Relaxed surfaces of Y3Ni2B2N3 (I4/mmm)

Miller indices refer to the conventional cell with roughly a = 3.5 Å, c = 19.8 Å. A slab's termination, or an adsorbate's site, needn't be the most stable one. Unless it was free, the lattice is the bulk crystal's, which may come from another functional.

A (001) slab (2 B, 3 N, 2 Ni and 3 Y atoms), relaxed in RPBE with the first 6 atoms held:
10
Lattice="3.5041 0 0 0 3.5041 0 0 0 23.0651" pbc="T T F"
N 0 0 6.381
Y 1.752 1.752 6.628
B 0 0 7.854
Ni 1.752 0 9.102
Ni 0 1.752 9.102
B 1.752 1.752 10.336
Y 0 0 11.652
N 1.752 1.752 11.812
N 0 0 14.044
Y 1.752 1.752 14.097

A (001) slab with H added as an adsorbate (4 B, 1 H, 6 N, 4 Ni and 6 Y atoms), relaxed in RPBE with the first 12 atoms held:
21
Lattice="3.5041 3.5041 0 -3.5041 3.5041 0 0 0 23.0651" pbc="T T F"
N 0 0 6.381
N 0 3.504 6.381
Y -1.752 1.752 6.628
Y 1.752 1.752 6.628
B 0 0 7.854
B 0 3.504 7.854
Ni 0 1.752 9.102
Ni -1.752 3.504 9.102
Ni 1.752 3.504 9.102
Ni 0 5.256 9.102
B -1.752 1.752 10.336
B 1.752 1.752 10.336
Y 0 0 11.544
Y 0 3.504 11.613
N -1.752 1.752 11.835
N 1.752 1.752 11.835
Y -1.752 1.752 14.046
Y 1.752 1.752 14.046
N 0 3.504 14.082
N 0 0 14.234
H 0 0 15.277

A (001) slab with H added as an adsorbate (4 B, 1 H, 6 N, 4 Ni and 6 Y atoms), relaxed in RPBE with the first 10 atoms held:
21
Lattice="3.5041 3.5041 0 -3.5041 3.5041 0 0 0 23.0651" pbc="T T F"
N 0 0 6.515
Y -1.752 1.752 6.467
Y 1.752 1.752 6.467
N 0 3.504 6.515
N -1.752 1.752 8.762
N 1.752 1.752 8.762
Y 0 0 8.896
Y 0 3.504 8.896
B -1.752 1.752 10.229
B 1.752 1.752 10.229
Ni 0 1.752 11.445
Ni 1.752 3.504 11.391
Ni 0 5.256 11.445
Ni -1.752 3.504 11.507
B 0.017 3.504 12.665
B 3.487 3.504 12.665
Y -1.752 1.844 14.15
N 0.208 3.504 14.078
N 3.296 3.504 14.078
Y -1.752 5.164 14.15
H -1.752 3.504 15.669

A (001) slab with CH3 added as an adsorbate (4 B, 1 C, 3 H, 6 N, 4 Ni and 6 Y atoms), relaxed in RPBE with the first 10 atoms held:
24
Lattice="3.5041 3.5041 0 -3.5041 3.5041 0 0 0 23.0651" pbc="T T F"
N 0 0 6.515
Y -1.752 1.752 6.467
Y 1.752 1.752 6.467
N 0 3.504 6.515
N -1.752 1.752 8.762
N 1.752 1.752 8.762
Y 0 0 8.896
Y 0 3.504 8.896
B -1.752 1.752 10.229
B 1.752 1.752 10.229
Ni 0.008 1.752 11.447
Ni -1.754 3.513 11.448
Ni 1.751 3.495 11.448
Ni -0.01 5.256 11.449
B -0.003 3.504 12.687
B 3.502 3.504 12.687
Y 1.75 5.256 13.903
N -0.002 0.003 14.125
N -0.002 3.501 14.125
Y 1.752 1.752 14.51
C -1.715 5.256 16.879
H 1.282 2.636 17.309
H -2.222 4.372 17.309
H -0.69 5.256 17.295

A (001) slab with CH3 added as an adsorbate (4 B, 1 C, 3 H, 6 N, 4 Ni and 6 Y atoms), relaxed in RPBE with the first 10 atoms held:
24
Lattice="3.5041 3.5041 0 -3.5041 3.5041 0 0 0 23.0651" pbc="T T F"
N 0 0 6.515
Y -1.752 1.752 6.467
Y 1.752 1.752 6.467
N 0 3.504 6.515
N -1.752 1.752 8.762
N 1.752 1.752 8.762
Y 0 0 8.896
Y 0 3.504 8.896
B -1.752 1.752 10.229
B 1.752 1.752 10.229
Ni 0.002 1.75 11.445
Ni 1.752 3.503 11.39
Ni -0.002 5.254 11.445
Ni -1.753 3.506 11.504
B 0.016 3.504 12.664
B 3.486 3.504 12.663
Y -1.754 1.841 14.115
N 0.192 3.486 14.079
N 3.307 3.486 14.078
Y -1.754 5.154 14.202
C -1.761 3.676 16.295
H -1.795 2.611 16.624
H -2.646 4.11 16.801
H -0.863 4.065 16.816

A (001) slab (4 B, 6 N, 4 Ni and 6 Y atoms), relaxed in RPBE with the first 10 atoms held:
20
Lattice="3.5041 3.5041 0 -3.5041 3.5041 0 0 0 23.0651" pbc="T T F"
N 0 0 6.515
Y -1.752 1.752 6.467
Y 1.752 1.752 6.467
N 0 3.504 6.515
N -1.752 1.752 8.762
N 1.752 1.752 8.762
Y 0 0 8.896
Y 0 3.504 8.896
B -1.752 1.752 10.229
B 1.752 1.752 10.229
Ni 0 1.752 11.469
Ni -1.752 3.504 11.469
Ni 1.752 3.504 11.469
Ni 0 5.256 11.469
B 0 0 12.721
B 0 3.504 12.721
Y -1.752 1.752 13.951
Y 1.752 1.752 13.951
N 0 0 14.195
N 0 3.504 14.195
